Relaxed point defects in ZrO2 (P42/nmc)

Each is one defect in a periodic cell, named by the atoms that it adds and removes. Nearby atoms may have rearranged, and its site needn't be the most stable one. Unless it was free, the lattice is the bulk crystal's, which may come from another functional.

One O vacancy (O95Zr48), loosely relaxed in r2SCAN:
143
Lattice="0 -7.2029 10.4562 7.2029 -10.8044 0 7.2029 10.8044 0" pbc="T T T"
Zr 7.203 -10.741 0.044
Zr 7.202 -7.266 0.042
Zr 3.602 -3.602 0.014
Zr 10.803 -3.602 0.013
Zr 7.202 -0.004 -0.001
Zr 7.203 3.609 0.008
Zr 7.203 7.208 0
O 3.645 -5.431 1.039
O 7.201 -5.372 1.038
O 10.758 -5.432 1.038
O 3.556 -1.772 1.037
O 7.202 -1.803 1.028
O 10.849 -1.772 1.036
O 7.202 1.801 1.034
O 7.202 5.405 1.05
O 7.202 8.975 1.043
O 3.583 1.802 1.054
O 10.82 1.8 1.054
O 5.514 -7.232 1.581
O 8.887 -7.232 1.582
O 1.829 -3.619 1.588
O 5.372 -3.584 1.581
O 9.032 -3.584 1.58
O 12.575 -3.619 1.588
O 1.685 0.031 1.584
O 5.401 0.003 1.579
O 9.003 0.002 1.579
O 12.72 0.031 1.584
O 5.402 3.6 1.586
O 9.003 3.6 1.586
Zr 5.375 -9.003 2.635
Zr 9.029 -9.003 2.634
Zr 5.414 -5.399 2.599
Zr 8.992 -5.398 2.6
Zr 1.787 -1.803 2.602
Zr 5.397 -1.794 2.622
Zr 9.007 -1.794 2.622
Zr 12.617 -1.803 2.602
Zr 5.412 1.799 2.619
Zr 8.993 1.799 2.619
Zr 5.401 5.396 2.631
Zr 9.004 5.396 2.631
O 7.202 -9.001 3.567
O 3.608 -5.404 3.647
O 10.797 -5.404 3.647
O 3.593 -1.799 3.645
O 7.202 -1.808 3.648
O 10.811 -1.799 3.644
O 7.202 -12.6 3.657
O 7.202 -5.408 3.653
O 3.632 1.802 3.671
O 7.202 1.801 3.657
O 10.772 1.802 3.671
O 7.202 5.408 3.672
O 5.393 -10.798 4.194
O 9.012 -10.798 4.195
O 5.393 -7.209 4.195
O 9.012 -7.209 4.195
O 1.797 -3.601 4.203
O 5.403 -3.603 4.194
O 9.001 -3.603 4.194
O 12.608 -3.601 4.203
O 5.407 -0.014 4.199
O 8.998 -0.014 4.198
O 5.409 3.616 4.208
O 8.996 3.615 4.208
Zr 7.203 -14.412 5.244
Zr 7.202 -10.821 5.22
Zr 3.596 -7.201 5.238
Zr 7.202 -7.192 5.219
Zr 10.809 -7.201 5.239
Zr 3.601 -3.602 5.228
Zr 7.202 -3.597 5.231
Zr 10.804 -3.602 5.228
Zr 3.606 -0.001 5.237
Zr 7.202 0 5.238
Zr 10.799 0 5.237
Zr 7.202 3.609 5.25
O 7.203 -9.006 6.218
O 7.203 -12.607 6.259
O 3.603 -9.002 6.273
O 10.802 -9.002 6.273
O 3.598 -5.4 6.271
O 7.202 -5.403 6.263
O 10.807 -5.399 6.271
O 3.606 -1.804 6.264
O 7.202 -1.799 6.266
O 10.799 -1.804 6.264
O 7.202 1.804 6.263
O 7.202 5.404 6.311
O 5.401 -10.807 6.806
O 9.004 -10.807 6.806
O 1.799 -7.199 6.825
O 5.405 -7.202 6.807
O 9 -7.202 6.807
O 12.605 -7.199 6.825
O 1.798 -3.603 6.82
O 5.406 -3.601 6.81
O 8.999 -3.601 6.81
O 12.606 -3.603 6.819
O 5.401 0.001 6.814
O 9.004 0.001 6.814
Zr 5.394 -9.009 7.836
Zr 9.011 -9.009 7.836
Zr 5.407 -5.402 7.837
Zr 8.997 -5.402 7.837
Zr 5.401 -1.798 7.847
Zr 9.004 -1.798 7.847
Zr 5.408 -12.604 7.852
Zr 8.997 -12.604 7.852
Zr 1.799 -5.399 7.868
Zr 12.606 -5.398 7.868
Zr 5.408 1.801 7.857
Zr 8.996 1.8 7.857
O 7.202 -12.576 8.861
O 3.602 -9.007 8.884
O 7.202 -8.991 8.852
O 10.803 -9.008 8.884
O 3.608 -5.402 8.882
O 7.202 -5.4 8.876
O 10.797 -5.402 8.882
O 3.601 -1.796 8.882
O 7.203 -1.812 8.88
O 10.804 -1.796 8.882
O 7.203 1.77 8.867
O 7.202 -16.206 8.962
O 5.397 -14.408 9.429
O 9.006 -14.408 9.431
O 5.397 -10.795 9.425
O 9.007 -10.796 9.425
O 1.804 -7.201 9.432
O 5.399 -7.201 9.422
O 9.005 -7.201 9.422
O 12.601 -7.201 9.432
O 5.4 -3.603 9.428
O 9.006 -3.603 9.428
O 5.398 -0.01 9.432
O 9.007 -0.01 9.432
Zr 7.202 -10.812 10.446
Zr 3.604 -7.193 10.441
Zr 10.8 -7.194 10.44
Zr 3.604 -3.611 10.441
Zr 10.804 -3.611 10.442

One O vacancy (O95Zr48, charge +1, atomic moments summing to 0.5 μB), relaxed in r2SCAN:
143
Lattice="0 -7.2029 10.4562 7.2029 -10.8044 0 7.2029 10.8044 0" pbc="T T T"
Zr 3.604 -3.602 0.026
Zr 10.802 -3.602 0.025
Zr 7.202 0.004 0.004
Zr 7.205 3.602 0.017
Zr 7.204 7.164 0.011
O 10.726 -5.45 1.047
O 3.679 -5.449 1.048
O 7.202 -5.331 1.042
O 3.525 -1.755 1.048
O 7.202 -1.791 1.043
O 10.884 -1.754 1.047
O 3.567 1.801 1.08
O 7.203 1.8 1.054
O 10.84 1.8 1.08
O 7.205 5.393 1.071
O 7.205 8.933 1.053
O 5.59 -7.271 1.576
O 8.809 -7.273 1.577
O 1.851 -3.631 1.599
O 5.353 -3.573 1.589
O 9.053 -3.573 1.589
O 12.556 -3.631 1.599
O 5.394 0.006 1.584
O 9.011 0.005 1.583
O 1.613 0.068 1.579
O 12.801 0.07 1.581
O 5.396 3.598 1.59
O 9.011 3.596 1.592
Zr 5.412 -5.408 2.6
Zr 8.995 -5.408 2.6
Zr 1.79 -1.794 2.605
Zr 5.397 -1.79 2.639
Zr 9.009 -1.79 2.639
Zr 12.616 -1.793 2.605
Zr 5.425 1.8 2.627
Zr 8.981 1.799 2.627
Zr 5.402 5.392 2.65
Zr 5.326 -9.003 2.684
Zr 9.081 -9.004 2.685
Zr 9.004 5.392 2.65
O 7.203 -9.003 3.528
O 7.203 -12.582 3.66
O 3.61 -5.408 3.66
O 7.203 -5.427 3.651
O 10.797 -5.407 3.659
O 3.594 -1.795 3.658
O 7.203 -1.815 3.66
O 10.812 -1.795 3.658
O 3.652 1.801 3.701
O 7.203 1.802 3.676
O 10.754 1.801 3.701
O 7.203 5.416 3.687
O 5.38 -10.786 4.195
O 9.027 -10.786 4.195
O 5.38 -7.222 4.194
O 9.028 -7.222 4.194
O 1.797 -3.593 4.206
O 5.404 -3.612 4.196
O 9.001 -3.613 4.196
O 12.61 -3.591 4.205
O 5.413 -0.017 4.21
O 8.993 -0.017 4.209
O 5.416 3.619 4.218
O 8.991 3.619 4.218
Zr 7.203 -10.823 5.209
Zr 7.204 -7.195 5.207
Zr 3.602 -3.605 5.232
Zr 7.203 -3.597 5.237
Zr 10.804 -3.604 5.231
Zr 7.204 -14.408 5.255
Zr 3.587 -7.195 5.257
Zr 10.82 -7.195 5.258
Zr 3.616 -0.006 5.254
Zr 7.203 0 5.255
Zr 10.79 -0.005 5.254
Zr 7.203 3.61 5.271
O 7.204 -9.009 6.204
O 7.203 -12.599 6.272
O 3.595 -9.002 6.293
O 10.812 -9.003 6.294
O 3.598 -5.396 6.285
O 7.203 -5.409 6.262
O 10.809 -5.395 6.285
O 3.605 -1.809 6.281
O 7.203 -1.799 6.281
O 10.801 -1.809 6.281
O 7.203 1.801 6.29
O 7.203 5.405 6.327
O 5.399 -10.811 6.807
O 9.007 -10.813 6.807
O 1.802 -7.195 6.83
O 5.404 -7.205 6.807
O 9.003 -7.205 6.807
O 12.604 -7.194 6.831
O 1.795 -3.605 6.823
O 5.41 -3.601 6.816
O 8.997 -3.601 6.815
O 12.61 -3.604 6.821
O 5.399 0.003 6.825
O 9.007 0.002 6.824
Zr 5.396 -9.013 7.832
Zr 9.009 -9.014 7.832
Zr 5.411 -5.406 7.837
Zr 8.996 -5.405 7.836
Zr 5.389 -12.608 7.85
Zr 9.017 -12.61 7.852
Zr 1.793 -5.396 7.879
Zr 12.612 -5.393 7.878
Zr 5.406 -1.799 7.852
Zr 9.002 -1.8 7.852
Zr 5.389 1.808 7.865
Zr 9.017 1.807 7.864
O 7.202 -12.656 8.891
O 3.618 -9.021 8.898
O 7.202 -8.996 8.86
O 10.787 -9.021 8.898
O 3.614 -5.402 8.897
O 7.203 -5.4 8.888
O 10.793 -5.402 8.897
O 3.615 -1.784 8.894
O 7.204 -1.81 8.901
O 10.793 -1.784 8.894
O 7.204 1.848 8.904
O 7.203 -16.206 8.982
O 5.378 -14.402 9.422
O 9.026 -14.401 9.425
O 5.409 -10.812 9.427
O 8.997 -10.813 9.427
O 1.826 -7.211 9.427
O 5.404 -7.201 9.423
O 9.001 -7.201 9.422
O 12.583 -7.211 9.43
O 5.405 -3.603 9.431
O 9.003 -3.603 9.431
O 5.41 0.008 9.44
O 8.998 0.008 9.44
Zr 7.202 -14.336 10.438
Zr 3.618 -7.187 10.447
Zr 10.786 -7.187 10.445
Zr 3.617 -3.619 10.447
Zr 10.792 -3.618 10.449
Zr 7.204 3.529 10.441
Zr 7.203 -10.767 10.45

One O vacancy (O39Zr20, charge +2), loosely relaxed in HSE06:
59
Lattice="3.6015 7.2029 -5.2281 3.6015 7.2029 5.2281 7.2029 -3.6015 -5.2281" pbc="T T T"
O 9.313 3.753 -8.936
Zr 9.064 1.807 -7.893
Zr 8.933 5.384 -7.726
O 10.802 5.402 -6.818
O 7.157 5.398 -6.741
O 8.96 3.62 -6.28
O 8.98 7.188 -6.282
Zr 7.225 0.216 -5.345
Zr 7.198 7.281 -5.257
Zr 10.771 3.584 -5.22
Zr 7.174 3.726 -5.18
Zr 10.837 7.219 -5.218
O 7.202 1.897 -4.185
O 3.596 5.306 -4.187
O 10.956 9.071 -4.192
O 10.802 5.401 -4.125
O 7.106 5.528 -4.137
O 7.182 9.023 -4.127
O 5.682 -0.156 -3.707
O 8.69 -0.152 -3.706
O 8.97 3.661 -3.664
O 9.073 7.244 -3.676
O 5.12 7.357 -3.705
O 5.399 3.603 -3.641
Zr 5.425 1.739 -2.65
Zr 8.937 1.793 -2.671
Zr 9.035 5.44 -2.579
Zr 5.375 5.465 -2.648
Zr 9.015 9.019 -2.614
Zr 5.469 9.018 -2.496
O 7.183 1.725 -1.573
O 3.602 1.789 -1.553
O 7.199 5.413 -1.555
O 3.62 5.477 -1.574
O 10.821 8.966 -1.584
O 7.247 9.007 -1.513
O 10.804 5.403 -1.348
O 1.808 -0.013 -1.082
O 5.403 3.598 -1.068
O 8.96 3.551 -1.104
O 1.844 3.656 -1.101
O 5.425 7.218 -1.051
O 8.992 7.215 -1.083
O 5.446 10.787 -1.053
O 9.001 10.807 -1.041
Zr 7.177 14.193 -0.114
Zr 3.626 3.578 -0.049
Zr 7.179 3.626 -0.046
Zr 7.207 7.124 -0.025
Zr 7.231 10.676 0.052
O 3.449 5.333 1.036
O 7.221 5.382 1.101
O 7.298 8.876 1.092
O 5.4 3.601 1.541
O 5.327 7.162 1.554
O 5.43 10.745 1.566
Zr 5.391 5.386 2.613
Zr 5.368 8.964 2.649
O 3.578 5.444 3.643

One O vacancy (O39Zr20, charge +1, atomic moments summing to 0.5 μB), loosely relaxed in HSE06:
59
Lattice="3.6015 7.2029 -5.2281 3.6015 7.2029 5.2281 7.2029 -3.6015 -5.2281" pbc="T T T"
O 9.22 3.67 -8.881
Zr 9.034 1.795 -7.876
Zr 8.944 5.386 -7.776
O 10.802 5.401 -6.885
O 7.162 5.405 -6.766
O 8.967 3.619 -6.263
O 8.995 7.188 -6.263
Zr 7.219 0.07 -5.267
Zr 7.202 7.257 -5.251
Zr 10.776 3.587 -5.232
Zr 7.183 3.674 -5.19
Zr 10.83 7.219 -5.23
O 7.197 1.86 -4.203
O 3.604 5.344 -4.204
O 10.803 5.402 -4.214
O 7.139 5.484 -4.161
O 7.17 9.019 -4.152
O 10.908 9.049 -4.198
O 5.599 -0.087 -3.661
O 8.785 -0.069 -3.652
O 8.978 3.642 -3.651
O 9.046 7.239 -3.66
O 5.204 7.29 -3.663
O 5.4 3.602 -3.644
Zr 8.969 1.806 -2.65
Zr 5.427 1.761 -2.649
Zr 5.372 5.442 -2.648
Zr 9.009 5.435 -2.597
Zr 9.028 9.015 -2.6
Zr 5.457 9.017 -2.547
O 3.62 1.784 -1.57
O 7.194 1.763 -1.577
O 3.607 5.44 -1.577
O 7.18 5.417 -1.571
O 10.82 8.941 -1.588
O 10.803 5.402 -1.536
O 7.24 8.999 -1.539
O 1.838 3.602 -1.054
O 5.402 3.601 -1.054
O 8.965 3.6 -1.056
O 1.812 0.018 -1.048
O 5.41 7.217 -1.036
O 8.988 7.182 -1.046
O 5.436 10.786 -1.035
O 9.002 10.803 -1.041
Zr 3.619 3.583 -0.036
Zr 7.185 3.621 -0.035
Zr 7.199 7.15 -0.021
Zr 7.221 10.733 0.039
Zr 7.183 14.339 -0.039
O 3.497 5.356 1.03
O 7.234 5.387 1.075
O 7.265 8.922 1.067
O 5.4 3.602 1.564
O 5.356 7.167 1.567
O 5.424 10.765 1.578
Zr 5.377 5.392 2.626
Zr 5.394 8.969 2.631
O 3.582 5.46 3.64

One O vacancy (O39Zr20), loosely relaxed in HSE06:
59
Lattice="3.6015 7.2029 -5.2281 3.6015 7.2029 5.2281 7.2029 -3.6015 -5.2281" pbc="T T T"
O 9.123 3.633 -8.872
Zr 9.018 1.797 -7.86
Zr 8.985 5.397 -7.819
O 10.802 5.404 -6.874
O 7.174 5.411 -6.8
O 9.001 3.63 -6.251
O 8.999 7.194 -6.255
Zr 7.196 7.214 -5.252
Zr 7.19 -3.52 -5.185
Zr 7.214 -0.077 -5.186
Zr 7.2 3.605 -5.226
Zr 10.811 7.215 -5.222
O 7.196 1.822 -4.207
O 3.601 5.381 -4.207
O 7.172 5.439 -4.186
O 10.802 5.402 -4.204
O 7.183 9.001 -4.188
O 10.86 9.032 -4.214
O 5.398 3.601 -3.653
O 5.516 -0.036 -3.649
O 8.874 -0.032 -3.641
O 8.995 3.62 -3.64
O 5.278 7.239 -3.646
O 9.034 7.219 -3.642
Zr 5.426 1.788 -2.646
Zr 8.988 1.802 -2.632
Zr 5.376 5.412 -2.647
Zr 8.998 5.416 -2.6
Zr 5.418 9.01 -2.589
Zr 9.028 9.016 -2.604
O 3.616 1.793 -1.589
O 7.2 1.784 -1.584
O 3.603 5.421 -1.583
O 7.186 5.411 -1.59
O 7.232 8.994 -1.572
O 10.82 9.044 -1.612
O 10.804 5.404 -1.529
O 5.403 3.602 -1.051
O 1.794 0.015 -1.029
O 1.813 3.593 -1.033
O 8.991 3.612 -1.036
O 5.406 7.215 -1.026
O 9.007 7.186 -1.029
O 5.404 10.774 -1.022
O 9.004 10.806 -1.036
Zr 3.607 3.578 -0.025
Zr 7.199 3.623 -0.024
Zr 3.595 7.188 0.007
Zr 7.209 7.193 -0.021
Zr 7.207 10.802 0.003
O 3.541 5.372 1.014
O 7.218 5.403 1.038
O 7.229 8.967 1.042
O 5.399 3.601 1.566
O 5.364 7.185 1.586
O 5.403 10.785 1.592
Zr 5.379 5.389 2.625
Zr 5.406 8.984 2.627
O 3.583 5.358 3.615
